Relaxed structures from a DFT study of Ar on Ir's site at the 1/2⟨110⟩ 60° dislocation in Ir (Fm-3m)

They can include metastable forms and reference structures, such as a clean host or a free molecule. Learned potentials proposed many of the starting structures, and made any amorphous part.

The defect in the dipole's cell (ArIr629), relaxed in PBEsol with the first 423 atoms held:
630
Lattice="41.2196 0 -0.6772 1.2199 26.5685 0.7014 0 0 8.1259" pbc="T T T"
Ir 32.51 5.323 -0.163
Ir 27.737 5.492 -0.171
Ir 22.82 5.698 -0.175
Ir 40.429 3.069 -0.131
Ir 37.247 5.254 -0.142
Ir 34.148 7.5 -0.118
Ir 38.822 7.468 -0.115
Ir 29.502 7.641 -0.119
Ir 24.94 7.872 -0.109
Ir 20.484 8.04 -0.073
Ir 35.735 9.694 -0.085
Ir 40.367 9.702 -0.11
Ir 31.114 9.81 -0.072
Ir 26.536 10.019 -0.053
Ir 16.011 7.983 0.024
Ir 21.998 10.23 -0.01
Ir 23.564 12.403 0.025
Ir 17.475 10.246 0.074
Ir 19.005 12.484 0.07
Ir 15.953 14.682 0.139
Ir 20.551 14.695 0.09
Ir 22.118 16.889 0.12
Ir 12.946 10.178 0.213
Ir 14.444 12.432 0.158
Ir 11.351 14.57 0.23
Ir 11.497 7.925 0.259
Ir 9.859 12.287 0.304
Ir 8.376 9.992 0.387
Ir 5.27 12.09 0.448
Ir 6.76 14.384 0.36
Ir 3.665 16.476 0.445
Ir 2.274 7.549 0.544
Ir 6.922 7.704 0.468
Ir 3.773 9.811 0.503
Ir 2.172 14.21 0.516
Ir 2.463 0.949 0.604
Ir 3.997 3.19 0.607
Ir 0.762 5.301 0.563
Ir 5.506 5.436 0.586
Ir 0.671 11.952 0.553
Ir 7.292 1.122 0.678
Ir 8.803 3.365 0.669
Ir 10.305 5.602 0.677
Ir 12.145 1.304 0.775
Ir 17.028 1.386 0.948
Ir 13.699 3.519 0.879
Ir 21.9 1.357 1.022
Ir 18.641 3.585 1.041
Ir 23.597 3.489 1.104
Ir 15.245 5.711 1.092
Ir 34.88 5.274 1.2
Ir 39.614 5.263 1.228
Ir 30.131 5.398 1.186
Ir 25.317 5.599 1.183
Ir 20.22 5.746 1.175
Ir 36.484 7.469 1.239
Ir 41.159 7.496 1.235
Ir 31.819 7.558 1.235
Ir 27.206 7.746 1.238
Ir 18.258 8.008 1.315
Ir 22.705 7.995 1.259
Ir 33.421 9.737 1.276
Ir 38.051 9.682 1.26
Ir 28.818 9.905 1.289
Ir 24.265 10.141 1.319
Ir 39.591 11.913 1.266
Ir 3.972 20.985 1.343
Ir 2.131 25.277 1.271
Ir 19.733 10.259 1.379
Ir 25.842 12.299 1.363
Ir 21.284 12.469 1.398
Ir 22.851 14.649 1.43
Ir 5.482 23.209 1.39
Ir 6.988 25.452 1.382
Ir 13.752 7.978 1.495
Ir 15.216 10.219 1.49
Ir 16.726 12.467 1.462
Ir 13.652 14.636 1.533
Ir 18.251 14.704 1.465
Ir 15.171 16.891 1.512
Ir 19.802 16.921 1.481
Ir 12.038 19.034 1.535
Ir 16.707 19.131 1.51
Ir 21.382 19.122 1.511
Ir 8.789 21.141 1.481
Ir 13.537 21.285 1.504
Ir 18.272 21.353 1.531
Ir 10.291 23.387 1.456
Ir 15.081 23.522 1.514
Ir 11.82 25.629 1.454
Ir 12.154 12.372 1.579
Ir 9.054 14.484 1.645
Ir 10.546 16.768 1.584
Ir 7.398 18.868 1.626
Ir 19.867 23.557 1.579
Ir 16.652 25.742 1.564
Ir 21.483 25.749 1.647
Ir 9.222 7.81 1.74
Ir 10.664 10.097 1.656
Ir 7.565 12.187 1.735
Ir 5.95 16.577 1.71
Ir 6.079 9.893 1.807
Ir 4.466 14.286 1.794
Ir 0.049 0.886 1.904
Ir 1.602 3.119 1.934
Ir 3.131 5.362 1.928
Ir 4.603 7.618 1.871
Ir 1.461 9.747 1.895
Ir 2.972 12.011 1.86
Ir 2.84 18.652 1.851
Ir 4.875 1.031 1.997
Ir 6.399 3.274 1.99
Ir 7.892 5.521 1.958
Ir 9.719 1.218 2.072
Ir 11.224 3.461 2.081
Ir 14.583 1.353 2.225
Ir 19.468 1.397 2.347
Ir 16.165 3.555 2.34
Ir 12.782 5.647 2.277
Ir 21.138 3.581 2.435
Ir 32.51 5.323 2.546
Ir 27.737 5.492 2.538
Ir 17.706 5.741 2.507
Ir 22.82 5.698 2.534
Ir 40.429 3.069 2.577
Ir 37.247 5.254 2.567
Ir 34.148 7.5 2.59
Ir 38.822 7.468 2.594
Ir 29.502 7.641 2.589
Ir 24.94 7.872 2.6
Ir 20.484 8.04 2.636
Ir 35.735 9.694 2.624
Ir 40.367 9.702 2.598
Ir 31.114 9.81 2.636
Ir 16.011 7.983 2.732
Ir 26.536 10.019 2.656
Ir 21.998 10.23 2.698
Ir 23.564 12.403 2.733
Ir 3.046 23.114 2.665
Ir 4.559 25.355 2.693
Ir 17.475 10.246 2.783
Ir 19.005 12.484 2.778
Ir 15.953 14.682 2.848
Ir 20.551 14.695 2.799
Ir 17.486 16.921 2.847
Ir 22.118 16.889 2.828
Ir 6.395 21.055 2.807
Ir 11.166 21.22 2.848
Ir 7.888 23.301 2.78
Ir 12.688 23.464 2.837
Ir 9.407 25.544 2.772
Ir 12.946 10.178 2.922
Ir 14.444 12.432 2.867
Ir 11.351 14.57 2.938
Ir 12.857 16.839 2.896
Ir 9.711 18.96 2.923
Ir 14.371 19.093 2.871
Ir 19.045 19.142 2.863
Ir 15.905 21.333 2.87
Ir 20.639 21.343 2.898
Ir 17.475 23.554 2.904
Ir 14.233 25.7 2.857
Ir 11.497 7.925 2.968
Ir 9.859 12.287 3.013
Ir 8.244 16.68 2.993
Ir 22.258 23.529 2.953
Ir 19.07 25.762 2.969
Ir 8.376 9.992 3.096
Ir 6.76 14.384 3.069
Ir 5.106 18.754 3.079
Ir 6.922 7.704 3.177
Ir 3.773 9.811 3.212
Ir 5.27 12.09 3.156
Ir 2.172 14.21 3.225
Ir 3.665 16.476 3.154
Ir 2.463 0.949 3.312
Ir 3.997 3.19 3.316
Ir 0.762 5.301 3.272
Ir 5.506 5.436 3.295
Ir 2.274 7.549 3.253
Ir 0.671 11.952 3.262
Ir 7.292 1.122 3.386
Ir 8.803 3.365 3.377
Ir 10.305 5.602 3.386
Ir 12.145 1.304 3.484
Ir 13.699 3.519 3.587
Ir 17.028 1.386 3.657
Ir 21.9 1.357 3.731
Ir 18.641 3.585 3.749
Ir 23.597 3.489 3.813
Ir 15.245 5.711 3.801
Ir 34.88 5.274 3.908
Ir 39.614 5.263 3.937
Ir 30.131 5.398 3.894
Ir 25.317 5.599 3.892
Ir 20.22 5.746 3.883
Ir 36.484 7.469 3.947
Ir 41.159 7.496 3.944
Ir 31.819 7.558 3.943
Ir 27.206 7.746 3.947
Ir 18.258 8.008 4.023
Ir 22.705 7.995 3.968
Ir 33.421 9.737 3.985
Ir 38.051 9.682 3.968
Ir 28.818 9.905 3.998
Ir 24.265 10.141 4.028
Ir 39.591 11.913 3.974
Ir 2.131 25.277 3.98
Ir 19.733 10.259 4.088
Ir 25.842 12.299 4.071
Ir 21.284 12.469 4.106
Ir 22.851 14.649 4.139
Ir 3.972 20.985 4.051
Ir 5.482 23.209 4.098
Ir 6.988 25.452 4.091
Ir 13.752 7.978 4.203
Ir 15.216 10.219 4.199
Ir 16.726 12.467 4.17
Ir 13.652 14.636 4.241
Ir 18.251 14.704 4.174
Ir 15.171 16.891 4.221
Ir 19.802 16.921 4.19
Ir 12.038 19.034 4.244
Ir 16.707 19.132 4.218
Ir 21.382 19.122 4.219
Ir 8.789 21.141 4.19
Ir 13.537 21.285 4.213
Ir 18.272 21.353 4.239
Ir 10.291 23.387 4.164
Ir 15.081 23.522 4.222
Ir 11.82 25.629 4.163
Ir 12.154 12.372 4.288
Ir 10.546 16.768 4.292
Ir 7.398 18.868 4.335
Ir 19.867 23.557 4.287
Ir 16.652 25.742 4.273
Ir 9.222 7.81 4.449
Ir 10.664 10.097 4.365
Ir 7.565 12.187 4.444
Ir 9.054 14.484 4.353
Ir 5.95 16.577 4.419
Ir 21.483 25.749 4.355
Ir 6.079 9.893 4.516
Ir 4.466 14.286 4.503
Ir 0.049 0.886 4.613
Ir 1.602 3.119 4.642
Ir 3.131 5.362 4.637
Ir 4.603 7.618 4.579
Ir 1.461 9.747 4.604
Ir 2.972 12.011 4.569
Ir 2.84 18.652 4.56
Ir 4.875 1.031 4.705
Ir 6.399 3.274 4.699
Ir 7.892 5.521 4.667
Ir 9.719 1.218 4.78
Ir 11.224 3.461 4.79
Ir 14.583 1.353 4.933
Ir 16.165 3.555 5.048
Ir 12.782 5.647 4.985
Ir 19.468 1.397 5.056
Ir 21.138 3.581 5.144
Ir 27.737 5.492 5.246
Ir 17.706 5.741 5.216
Ir 22.82 5.698 5.243
Ir 40.429 3.069 5.286
Ir 32.51 5.323 5.254
Ir 37.247 5.254 5.275
Ir 34.148 7.5 5.299
Ir 38.822 7.468 5.302
Ir 29.502 7.641 5.298
Ir 24.94 7.872 5.308
Ir 20.484 8.04 5.344
Ir 35.735 9.694 5.333
Ir 40.367 9.702 5.307
Ir 31.114 9.81 5.345
Ir 16.011 7.983 5.441
Ir 26.536 10.019 5.365
Ir 21.998 10.23 5.407
Ir 23.564 12.403 5.442
Ir 3.046 23.114 5.374
Ir 4.559 25.355 5.402
Ir 17.475 10.246 5.492
Ir 19.005 12.484 5.487
Ir 20.551 14.695 5.508
Ir 22.118 16.889 5.537
Ir 6.395 21.055 5.516
Ir 7.888 23.301 5.489
Ir 12.688 23.464 5.546
Ir 9.407 25.544 5.481
Ir 12.946 10.178 5.63
Ir 14.444 12.432 5.576
Ir 11.351 14.57 5.647
Ir 15.953 14.682 5.556
Ir 12.857 16.839 5.605
Ir 17.486 16.921 5.556
Ir 9.711 18.96 5.631
Ir 14.371 19.093 5.58
Ir 19.045 19.142 5.572
Ir 11.166 21.22 5.557
Ir 15.905 21.333 5.579
Ir 20.639 21.343 5.607
Ir 17.475 23.554 5.613
Ir 14.233 25.7 5.565
Ir 11.497 7.925 5.676
Ir 9.859 12.287 5.722
Ir 8.244 16.68 5.702
Ir 22.258 23.529 5.662
Ir 19.07 25.762 5.678
Ir 8.376 9.992 5.804
Ir 6.76 14.384 5.778
Ir 5.106 18.754 5.788
Ir 6.922 7.704 5.885
Ir 3.773 9.811 5.921
Ir 5.27 12.09 5.865
Ir 2.172 14.21 5.933
Ir 3.665 16.476 5.862
Ir 2.463 0.949 6.021
Ir 3.997 3.19 6.024
Ir 0.762 5.301 5.981
Ir 5.506 5.436 6.003
Ir 2.274 7.549 5.961
Ir 0.671 11.952 5.971
Ir 7.292 1.122 6.095
Ir 8.803 3.365 6.086
Ir 10.305 5.602 6.094
Ir 12.145 1.304 6.192
Ir 13.699 3.519 6.296
Ir 17.028 1.386 6.366
Ir 21.9 1.357 6.439
Ir 23.597 3.489 6.521
Ir 18.641 3.585 6.458
Ir 15.245 5.711 6.509
Ir 34.88 5.274 6.617
Ir 39.614 5.263 6.645
Ir 30.131 5.398 6.603
Ir 25.317 5.599 6.6
Ir 20.22 5.746 6.592
Ir 36.484 7.469 6.656
Ir 41.159 7.496 6.652
Ir 31.819 7.558 6.652
Ir 27.206 7.746 6.655
Ir 18.258 8.008 6.732
Ir 22.705 7.995 6.677
Ir 33.421 9.737 6.694
Ir 38.051 9.682 6.677
Ir 28.818 9.905 6.707
Ir 24.265 10.141 6.737
Ir 39.591 11.913 6.683
Ir 2.131 25.277 6.689
Ir 19.733 10.259 6.796
Ir 25.842 12.299 6.78
Ir 21.284 12.469 6.815
Ir 22.851 14.649 6.848
Ir 3.972 20.985 6.76
Ir 5.482 23.209 6.807
Ir 6.988 25.452 6.799
Ir 13.752 7.978 6.912
Ir 15.216 10.219 6.908
Ir 16.726 12.467 6.879
Ir 18.251 14.704 6.882
Ir 15.171 16.891 6.929
Ir 19.802 16.921 6.899
Ir 16.707 19.132 6.927
Ir 21.382 19.122 6.928
Ir 8.789 21.141 6.899
Ir 13.537 21.285 6.922
Ir 18.272 21.353 6.948
Ir 10.291 23.387 6.873
Ir 15.081 23.522 6.931
Ir 11.82 25.629 6.871
Ir 12.154 12.372 6.997
Ir 13.652 14.636 6.95
Ir 10.546 16.768 7.001
Ir 7.398 18.868 7.043
Ir 12.038 19.034 6.952
Ir 19.867 23.557 6.996
Ir 16.652 25.742 6.982
Ir 10.664 10.097 7.074
Ir 9.054 14.484 7.062
Ir 5.95 16.577 7.128
Ir 21.483 25.749 7.064
Ir 9.222 7.81 7.158
Ir 6.079 9.893 7.224
Ir 7.565 12.187 7.153
Ir 4.466 14.286 7.211
Ir 0.049 0.886 7.322
Ir 3.131 5.362 7.346
Ir 4.603 7.618 7.288
Ir 1.461 9.747 7.313
Ir 2.972 12.011 7.277
Ir 2.84 18.652 7.269
Ir 4.875 1.031 7.414
Ir 1.602 3.119 7.351
Ir 6.399 3.274 7.407
Ir 7.892 5.521 7.376
Ir 9.719 1.218 7.489
Ir 11.224 3.461 7.498
Ir 14.583 1.353 7.642
Ir 12.782 5.647 7.694
Ir 19.468 1.397 7.765
Ir 16.165 3.555 7.757
Ir 21.138 3.581 7.852
Ir 17.706 5.741 7.925
Ir 3.046 23.114 8.083
Ir 4.559 25.355 8.11
Ir 6.395 21.055 8.225
Ir 7.888 23.301 8.198
Ir 9.407 25.544 8.19
Ir 12.857 16.839 8.313
Ir 17.486 16.921 8.265
Ir 9.711 18.96 8.34
Ir 14.371 19.093 8.289
Ir 19.045 19.142 8.28
Ir 11.166 21.22 8.266
Ir 15.905 21.333 8.287
Ir 20.639 21.343 8.316
Ir 12.688 23.464 8.254
Ir 17.475 23.554 8.321
Ir 14.233 25.7 8.274
Ir 8.244 16.68 8.411
Ir 22.258 23.529 8.371
Ir 19.07 25.762 8.387
Ir 5.106 18.754 8.497
Ir 29.191 1.041 -0.283
Ir 24.335 1.263 -0.311
Ir 34.025 0.863 -0.249
Ir 38.861 0.868 -0.178
Ir 35.645 3.055 -0.188
Ir 30.86 3.16 -0.217
Ir 26.029 3.376 -0.237
Ir 37.291 11.903 -0.066
Ir 38.82 14.135 -0.058
Ir 40.334 16.374 -0.083
Ir 41.803 18.615 -0.064
Ir 32.691 11.979 -0.034
Ir 28.115 12.175 -0.009
Ir 34.263 14.144 -0.003
Ir 29.7 14.337 0.034
Ir 35.812 16.355 0.015
Ir 25.141 14.567 0.063
Ir 31.265 16.483 0.072
Ir 26.718 16.735 0.104
Ir 32.831 18.576 0.132
Ir 37.291 18.604 0.085
Ir 28.327 18.896 0.154
Ir 23.709 19.073 0.159
Ir 35.566 20.834 0.243
Ir 30.076 21.042 0.221
Ir 25.355 21.24 0.207
Ir 40.295 20.882 0.297
Ir 31.829 23.209 0.348
Ir 27.039 23.381 0.272
Ir 28.721 25.502 0.343
Ir 23.89 25.697 0.315
Ir 36.936 23.052 0.391
Ir 33.609 25.244 0.375
Ir 41.808 23.078 0.494
Ir 38.512 25.242 0.453
Ir 36.432 0.844 1.135
Ir 31.621 0.923 1.086
Ir 26.763 1.154 1.056
Ir 33.253 3.09 1.15
Ir 28.449 3.264 1.127
Ir 38.031 3.047 1.193
Ir 34.993 11.921 1.307
Ir 30.397 12.067 1.332
Ir 36.541 14.129 1.329
Ir 41.102 14.159 1.251
Ir 38.07 16.36 1.327
Ir 31.978 14.225 1.369
Ir 27.424 14.46 1.403
Ir 33.546 16.388 1.4
Ir 29.002 16.626 1.446
Ir 39.544 18.606 1.382
Ir 24.422 16.824 1.467
Ir 35.055 18.595 1.456
Ir 30.611 18.801 1.485
Ir 26.024 18.995 1.511
Ir 32.47 20.925 1.635
Ir 37.898 20.869 1.605
Ir 27.72 21.152 1.574
Ir 22.998 21.306 1.557
Ir 29.442 23.279 1.641
Ir 24.641 23.471 1.616
Ir 34.311 22.971 1.651
Ir 31.149 25.393 1.722
Ir 26.304 25.608 1.686
Ir 39.368 23.066 1.773
Ir 36.038 25.199 1.774
Ir 1.384 16.407 1.883
Ir 40.929 25.25 1.867
Ir 29.202 1.024 2.426
Ir 24.333 1.264 2.397
Ir 34.021 0.858 2.46
Ir 38.855 0.86 2.53
Ir 35.642 3.056 2.522
Ir 30.856 3.163 2.491
Ir 26.031 3.374 2.471
Ir 1.515 20.933 2.454
Ir 37.291 11.903 2.642
Ir 38.822 14.132 2.649
Ir 40.334 16.374 2.626
Ir 41.8 18.62 2.644
Ir 32.693 11.98 2.674
Ir 28.116 12.178 2.7
Ir 34.257 14.169 2.704
Ir 29.701 14.348 2.741
Ir 35.815 16.361 2.722
Ir 25.141 14.568 2.771
Ir 31.272 16.502 2.781
Ir 26.719 16.736 2.813
Ir 32.852 18.629 2.83
Ir 37.293 18.614 2.795
Ir 28.326 18.893 2.862
Ir 23.708 19.073 2.867
Ir 35.264 20.863 2.926
Ir 30.091 21.048 2.925
Ir 25.376 21.241 2.916
Ir 40.291 20.887 3.001
Ir 31.908 23.154 3.02
Ir 27.043 23.387 2.982
Ir 23.89 25.697 3.024
Ir 36.885 23.003 3.083
Ir 33.615 25.242 3.097
Ir 28.722 25.505 3.054
Ir 41.824 23.076 3.201
Ir 38.479 25.219 3.158
Ir 36.431 0.842 3.838
Ir 31.621 0.922 3.795
Ir 26.765 1.153 3.767
Ir 28.448 3.266 3.834
Ir 38.032 3.047 3.901
Ir 33.252 3.09 3.859
Ir 34.992 11.922 4.013
Ir 30.398 12.067 4.04
Ir 36.54 14.128 4.035
Ir 41.102 14.159 3.96
Ir 38.072 16.358 4.032
Ir 31.977 14.226 4.079
Ir 27.423 14.458 4.111
Ir 33.55 16.376 4.105
Ir 39.545 18.607 4.092
Ir 29.001 16.623 4.154
Ir 24.422 16.824 4.176
Ir 35.061 18.582 4.183
Ir 30.607 18.8 4.225
Ir 26.022 18.994 4.221
Ir 32.484 20.873 4.225
Ir 37.916 20.861 4.308
Ir 27.72 21.15 4.272
Ir 22.997 21.306 4.262
Ir 29.447 23.274 4.346
Ir 24.64 23.471 4.324
Ir 34.327 22.948 4.42
Ir 31.156 25.383 4.431
Ir 26.305 25.607 4.394
Ir 39.382 23.065 4.476
Ir 36.033 25.196 4.469
Ir 1.383 16.408 4.591
Ir 40.934 25.253 4.57
Ir 29.189 1.043 5.133
Ir 24.335 1.263 5.105
Ir 34.023 0.862 5.168
Ir 38.863 0.868 5.239
Ir 35.643 3.055 5.231
Ir 30.859 3.162 5.198
Ir 26.028 3.376 5.18
Ir 1.52 20.931 5.167
Ir 40.333 16.375 5.336
Ir 37.291 11.903 5.351
Ir 32.691 11.979 5.382
Ir 28.114 12.174 5.409
Ir 34.262 14.146 5.414
Ir 38.82 14.134 5.357
Ir 29.698 14.336 5.449
Ir 35.814 16.349 5.431
Ir 41.803 18.616 5.352
Ir 25.14 14.566 5.48
Ir 31.265 16.478 5.49
Ir 26.716 16.734 5.521
Ir 32.835 18.549 5.499
Ir 37.295 18.598 5.496
Ir 28.325 18.894 5.57
Ir 23.708 19.072 5.575
Ir 35.559 20.826 5.593
Ir 30.079 21.031 5.632
Ir 25.354 21.239 5.626
Ir 40.301 20.88 5.707
Ir 31.832 23.178 5.701
Ir 27.037 23.381 5.69
Ir 23.89 25.697 5.732
Ir 36.955 23.047 5.786
Ir 33.603 25.232 5.806
Ir 28.722 25.5 5.764
Ir 41.807 23.079 5.906
Ir 38.516 25.242 5.864
Ir 36.437 0.849 6.548
Ir 31.613 0.926 6.503
Ir 26.764 1.154 6.474
Ir 28.452 3.263 6.543
Ir 33.254 3.091 6.567
Ir 38.041 3.057 6.611
Ir 34.992 11.922 6.723
Ir 30.398 12.067 6.75
Ir 36.542 14.127 6.746
Ir 41.101 14.159 6.668
Ir 38.071 16.357 6.743
Ir 31.978 14.229 6.788
Ir 27.424 14.462 6.82
Ir 33.549 16.389 6.82
Ir 39.546 18.609 6.803
Ir 28.995 16.61 6.863
Ir 24.422 16.825 6.885
Ir 35.052 18.596 6.88
Ir 30.598 18.766 6.912
Ir 26.028 18.999 6.929
Ir 37.904 20.867 7.016
Ar 32.905 20.973 7.018
Ir 27.735 21.151 6.984
Ir 22.995 21.306 6.972
Ir 24.647 23.47 7.033
Ir 34.584 23.102 7.121
Ir 29.477 23.264 7.053
Ir 31.155 25.386 7.131
Ir 26.304 25.608 7.103
Ir 39.38 23.066 7.189
Ir 36.095 25.232 7.185
Ir 1.384 16.407 7.3
Ir 40.934 25.254 7.282
Ir 1.497 20.932 7.871
